Relaxed surfaces of SrZrN2 (P4/nmm)

Miller indices refer to the conventional cell with roughly a = 4.1 Å, c = 8.2 Å. A slab's termination, or an adsorbate's site, needn't be the most stable one. Unless it was free, the lattice is the bulk crystal's, which may come from another functional.

A (001) slab (8 N, 4 Sr and 4 Zr atoms), relaxed in r2SCAN+rVV10:
16
Lattice="4.0461 0 0 0 4.0461 0 0 0 29.5413" pbc="T T F"
Sr 1.012 1.012 7.661
N 3.035 3.035 7.861
Zr 3.035 3.035 9.858
N 3.035 1.012 10.646
N 1.012 3.035 10.646
Zr 1.012 1.012 11.431
N 1.012 1.012 13.436
Sr 3.035 3.035 13.593
Sr 1.012 1.012 15.949
N 3.035 3.035 16.105
Zr 3.035 3.035 18.11
N 3.035 1.012 18.895
N 1.012 3.035 18.895
Zr 1.012 1.012 19.684
N 1.012 1.012 21.68
Sr 3.035 3.035 21.88

A (100) slab (12 N, 6 Sr and 6 Zr atoms), relaxed in r2SCAN+rVV10:
24
Lattice="4.0461 0 0 0 8.2474 0 0 0 25.5153" pbc="T T F"
N 1.012 8.093 7.632
Zr 3.035 7.28 7.739
Sr 3.035 2.989 7.975
N 3.035 5.382 8.21
Zr 1.012 0.677 9.623
N 1.012 2.709 9.579
N 3.035 8.138 9.675
Sr 1.012 5.305 9.797
N 1.012 8.228 11.725
Sr 3.035 2.927 11.782
Zr 3.035 7.454 11.768
N 3.035 5.459 11.92
N 1.012 2.788 13.595
Zr 1.012 0.794 13.747
Sr 1.012 5.32 13.733
N 3.035 0.02 13.79
Sr 3.035 2.943 15.718
N 1.012 0.11 15.84
N 3.035 5.539 15.937
Zr 3.035 7.571 15.892
N 1.012 2.866 17.306
Sr 1.012 5.259 17.54
Zr 1.012 0.968 17.777
N 3.035 0.155 17.883

A (101) slab (12 N, 6 Sr and 6 Zr atoms), relaxed in r2SCAN+rVV10:
24
Lattice="4.0461 0 0 0 9.1864 0 0 0 25.5179" pbc="T T F"
Sr 1.012 2.096 8.095
N 1.012 7.887 8.105
Zr 3.035 8.387 8.531
N 3.035 1.111 9.299
N 1.012 4.194 9.262
Zr 1.012 6.136 9.61
N 3.035 6.932 9.991
Sr 3.035 3.41 10.666
Sr 1.012 0.35 11.361
N 1.012 6.071 11.822
Zr 3.035 6.762 12.159
N 1.012 2.625 12.594
N 3.035 8.62 12.924
Zr 1.012 4.482 13.359
N 3.035 5.173 13.695
Sr 3.035 1.708 14.157
Sr 1.012 7.834 14.852
N 1.012 4.312 15.527
Zr 3.035 5.108 15.908
N 1.012 0.947 16.219
N 3.035 7.051 16.255
Zr 1.012 2.857 16.987
N 3.035 3.358 17.413
Sr 3.035 9.149 17.422

A (201) slab (24 N, 12 Sr and 12 Zr atoms), relaxed in r2SCAN+rVV10:
48
Lattice="4.0461 0 0 0 16.9837 0 0 0 27.7495" pbc="T T F"
Sr 1.012 2.55 8.143
Zr 1.012 6.789 8.807
N 1.012 16.268 8.834
N 1.012 4.832 8.855
N 3.035 7.598 8.881
Zr 3.035 16.834 9.15
N 3.035 1.871 9.513
Sr 1.012 10.64 9.924
Sr 3.035 4.388 10.375
N 1.012 12.91 10.712
Zr 1.012 14.88 10.674
N 1.012 7.202 10.879
N 3.035 15.728 10.885
Zr 3.035 7.977 11.001
N 3.035 9.968 11.427
Sr 1.012 1.562 11.695
Sr 3.035 12.45 12.244
N 1.012 4.038 12.417
Zr 1.012 6.019 12.737
N 3.035 6.775 12.866
N 1.012 15.277 12.853
Zr 3.035 16.027 13.045
N 3.035 1.016 13.399
Sr 1.012 9.674 13.608
Sr 3.035 3.454 14.141
N 1.012 12.112 14.35
Zr 1.012 14.085 14.704
N 1.012 6.353 14.884
N 3.035 14.835 14.897
Zr 3.035 7.109 15.013
N 3.035 9.091 15.332
Sr 1.012 0.678 15.506
Sr 3.035 11.566 16.054
N 1.012 3.16 16.323
Zr 1.012 5.151 16.749
N 3.035 5.926 16.871
N 1.012 14.384 16.864
N 3.035 0.218 17.037
Zr 3.035 15.232 17.076
Sr 1.012 8.74 17.375
Sr 3.035 2.488 17.826
N 1.012 11.257 18.237
Zr 1.012 13.278 18.599
N 1.012 5.53 18.869
Zr 3.035 6.339 18.942
N 3.035 8.296 18.894
N 3.035 13.844 18.915
Sr 3.035 10.578 19.607
